Relaxed structures from a DFT study of MoI3 adsorbed on Mo(111)

They can include metastable forms and reference structures, such as a clean host or a free molecule. Learned potentials proposed many of the starting structures, and made any amorphous part.

A slab (I3Mo85), relaxed in rev-vdW-DF2 with the first 42 atoms held:
88
Lattice="11.7814 0 0 -5.8907 10.203 0 0 0 25" pbc="T T F"
Mo 9.257 0.486 6
Mo 1.683 1.943 6
Mo 5.891 3.401 6
Mo -1.683 4.859 6
Mo 2.525 6.316 6
Mo 6.732 7.774 6
Mo -0.841 9.231 6
Mo 6.732 0.972 6.909
Mo -0.841 2.429 6.909
Mo 3.366 3.887 6.909
Mo 7.574 5.344 6.909
Mo 0 6.802 6.909
Mo 4.208 8.26 6.909
Mo -3.366 9.717 6.909
Mo 0 0 7.818
Mo 4.208 1.458 7.818
Mo 8.415 2.915 7.818
Mo 0.842 4.373 7.818
Mo 5.049 5.83 7.818
Mo -2.525 7.288 7.818
Mo 1.683 8.745 7.818
Mo 9.257 0.486 8.727
Mo 1.683 1.943 8.727
Mo 5.891 3.401 8.727
Mo -1.683 4.859 8.727
Mo 2.525 6.316 8.727
Mo 6.732 7.774 8.727
Mo -0.841 9.231 8.727
Mo 6.732 0.972 9.636
Mo -0.841 2.429 9.636
Mo 3.366 3.887 9.636
Mo 7.574 5.344 9.636
Mo 0 6.802 9.636
Mo 4.208 8.26 9.636
Mo -3.366 9.717 9.636
Mo 0 0 10.545
Mo 4.208 1.458 10.545
Mo 8.415 2.915 10.545
Mo 0.842 4.373 10.545
Mo 5.049 5.83 10.545
Mo -2.525 7.288 10.545
Mo 1.683 8.745 10.545
Mo 9.251 0.487 11.471
Mo 1.685 1.945 11.469
Mo 5.889 3.401 11.451
Mo -1.679 4.856 11.471
Mo 2.523 6.322 11.472
Mo 6.735 7.769 11.469
Mo -0.844 9.228 11.473
Mo 6.724 0.962 12.368
Mo -0.837 2.427 12.384
Mo 3.362 3.892 12.365
Mo 7.579 5.337 12.365
Mo -0.001 6.799 12.397
Mo 4.204 8.259 12.384
Mo -3.368 9.71 12.384
Mo 4.202 1.458 13.309
Mo 8.41 2.911 13.312
Mo 0.863 4.382 13.307
Mo 5.047 5.827 13.309
Mo -2.53 7.26 13.307
Mo 1.657 8.756 13.306
Mo 5.886 10.202 13.295
Mo 9.254 0.486 14.233
Mo 1.677 1.934 14.229
Mo 5.886 3.396 14.171
Mo 6.721 7.77 14.226
Mo -1.676 4.829 14.26
Mo 2.538 6.335 14.267
Mo -0.875 9.233 14.268
Mo -0.808 2.426 15.021
Mo -0.008 6.798 15.038
Mo 4.188 8.287 15.02
Mo -3.393 9.683 15.022
Mo 6.702 0.96 15.073
Mo 3.364 3.905 15.07
Mo 7.586 5.321 15.069
Mo 5.879 10.197 15.747
Mo 0.835 4.385 15.791
Mo -2.521 7.277 15.787
Mo 1.664 8.732 15.787
Mo 4.142 1.385 15.853
Mo 8.503 2.898 15.856
Mo 5.013 5.914 15.857
Mo 5.885 3.4 16.605
I 7.328 1.134 17.863
I 3.199 3.29 17.859
I 7.137 5.785 17.857

A slab (I3Mo85), relaxed in rev-vdW-DF2 with the first 42 atoms held:
88
Lattice="11.7814 0 0 -5.8907 10.203 0 0 0 25" pbc="T T F"
Mo 9.257 0.486 6
Mo 1.683 1.943 6
Mo 5.891 3.401 6
Mo -1.683 4.859 6
Mo 2.525 6.316 6
Mo 6.732 7.774 6
Mo -0.841 9.231 6
Mo 6.732 0.972 6.909
Mo -0.841 2.429 6.909
Mo 3.366 3.887 6.909
Mo 7.574 5.344 6.909
Mo 0 6.802 6.909
Mo 4.208 8.26 6.909
Mo -3.366 9.717 6.909
Mo 0 0 7.818
Mo 4.208 1.458 7.818
Mo 8.415 2.915 7.818
Mo 0.842 4.373 7.818
Mo 5.049 5.83 7.818
Mo -2.525 7.288 7.818
Mo 1.683 8.745 7.818
Mo 9.257 0.486 8.727
Mo 1.683 1.943 8.727
Mo 5.891 3.401 8.727
Mo -1.683 4.859 8.727
Mo 2.525 6.316 8.727
Mo 6.732 7.774 8.727
Mo -0.841 9.231 8.727
Mo 6.732 0.972 9.636
Mo -0.841 2.429 9.636
Mo 3.366 3.887 9.636
Mo 7.574 5.344 9.636
Mo 0 6.802 9.636
Mo 4.208 8.26 9.636
Mo -3.366 9.717 9.636
Mo 0 0 10.545
Mo 4.208 1.458 10.545
Mo 8.415 2.915 10.545
Mo 0.842 4.373 10.545
Mo 5.049 5.83 10.545
Mo -2.525 7.288 10.545
Mo 1.683 8.745 10.545
Mo 5.889 3.399 11.449
Mo 9.255 0.488 11.471
Mo 1.687 1.945 11.473
Mo -1.68 4.856 11.471
Mo 2.522 6.322 11.471
Mo 6.735 7.771 11.47
Mo -0.845 9.23 11.474
Mo 6.729 0.963 12.367
Mo -0.832 2.427 12.389
Mo 3.36 3.886 12.36
Mo 7.575 5.339 12.362
Mo -0.005 6.799 12.395
Mo 4.207 8.258 12.383
Mo -3.37 9.711 12.389
Mo 11.776 0.002 13.296
Mo 4.207 1.46 13.312
Mo 8.412 2.915 13.311
Mo 0.861 4.382 13.307
Mo 5.045 5.828 13.31
Mo -2.531 7.259 13.306
Mo 1.66 8.757 13.305
Mo 9.258 0.487 14.233
Mo 5.89 3.409 14.167
Mo 2.539 6.339 14.236
Mo 6.719 7.77 14.23
Mo 1.68 1.94 14.262
Mo -1.682 4.826 14.262
Mo -0.875 9.229 14.267
Mo -0.813 2.433 15.029
Mo -0.004 6.802 15.033
Mo 4.187 8.278 15.018
Mo -3.393 9.68 15.026
Mo 6.72 0.962 15.067
Mo 3.362 3.903 15.058
Mo 7.571 5.33 15.066
Mo 5.881 10.197 15.744
Mo 4.16 1.395 15.817
Mo 0.839 4.401 15.792
Mo -2.528 7.272 15.79
Mo 1.664 8.734 15.786
Mo 8.495 2.88 15.858
Mo 5.005 5.905 15.901
Mo 5.888 3.409 16.605
I 7.231 5.824 17.847
I 7.283 1.142 17.877
I 3.341 4.403 17.855

A slab (I3Mo85), relaxed in rev-vdW-DF2 with the first 42 atoms held:
88
Lattice="11.7814 0 0 -5.8907 10.203 0 0 0 25" pbc="T T F"
Mo 9.257 0.486 6
Mo 1.683 1.943 6
Mo 5.891 3.401 6
Mo -1.683 4.859 6
Mo 2.525 6.316 6
Mo 6.732 7.774 6
Mo -0.841 9.231 6
Mo 6.732 0.972 6.909
Mo -0.841 2.429 6.909
Mo 3.366 3.887 6.909
Mo 7.574 5.344 6.909
Mo 0 6.802 6.909
Mo 4.208 8.26 6.909
Mo -3.366 9.717 6.909
Mo 0 0 7.818
Mo 4.208 1.458 7.818
Mo 8.415 2.915 7.818
Mo 0.842 4.373 7.818
Mo 5.049 5.83 7.818
Mo -2.525 7.288 7.818
Mo 1.683 8.745 7.818
Mo 9.257 0.486 8.727
Mo 1.683 1.943 8.727
Mo 5.891 3.401 8.727
Mo -1.683 4.859 8.727
Mo 2.525 6.316 8.727
Mo 6.732 7.774 8.727
Mo -0.841 9.231 8.727
Mo 6.732 0.972 9.636
Mo -0.841 2.429 9.636
Mo 3.366 3.887 9.636
Mo 7.574 5.344 9.636
Mo 0 6.802 9.636
Mo 4.208 8.26 9.636
Mo -3.366 9.717 9.636
Mo 0 0 10.545
Mo 4.208 1.458 10.545
Mo 8.415 2.915 10.545
Mo 0.842 4.373 10.545
Mo 5.049 5.83 10.545
Mo -2.525 7.288 10.545
Mo 1.683 8.745 10.545
Mo -0.842 9.231 11.448
Mo 9.257 0.486 11.463
Mo 1.682 1.944 11.465
Mo 5.896 3.404 11.468
Mo -1.681 4.857 11.465
Mo 2.524 6.313 11.471
Mo 6.727 7.776 11.467
Mo 6.731 0.968 12.395
Mo -0.843 2.426 12.398
Mo 3.368 3.881 12.398
Mo 7.571 5.342 12.396
Mo 0.002 6.795 12.397
Mo 4.206 8.253 12.396
Mo -3.371 9.713 12.394
Mo 0.005 0.004 13.295
Mo 4.207 1.446 13.251
Mo 8.409 2.904 13.291
Mo 0.83 4.373 13.292
Mo 5.045 5.829 13.292
Mo -2.524 7.292 13.252
Mo 1.672 8.745 13.254
Mo 9.252 0.455 14.248
Mo -0.847 9.223 14.221
Mo 1.706 1.95 14.257
Mo 5.876 3.39 14.261
Mo -1.712 4.872 14.256
Mo 2.519 6.321 14.264
Mo 6.731 7.764 14.257
Mo 6.735 0.965 15.048
Mo -0.85 2.427 15.008
Mo 3.36 3.891 15.018
Mo 7.561 5.335 15.018
Mo 4.214 8.253 15.018
Mo -3.377 9.716 15.05
Mo -0.009 6.791 15.052
Mo -0.004 0.013 15.748
Mo 8.415 2.897 15.746
Mo 0.818 4.365 15.746
Mo 5.04 5.827 15.738
Mo 4.205 1.439 15.877
Mo -2.537 7.294 15.876
Mo 1.666 8.745 15.876
Mo -0.849 9.226 16.764
I 4.277 1.223 18.574
I -2.412 7.485 18.572
I 1.417 8.75 18.573
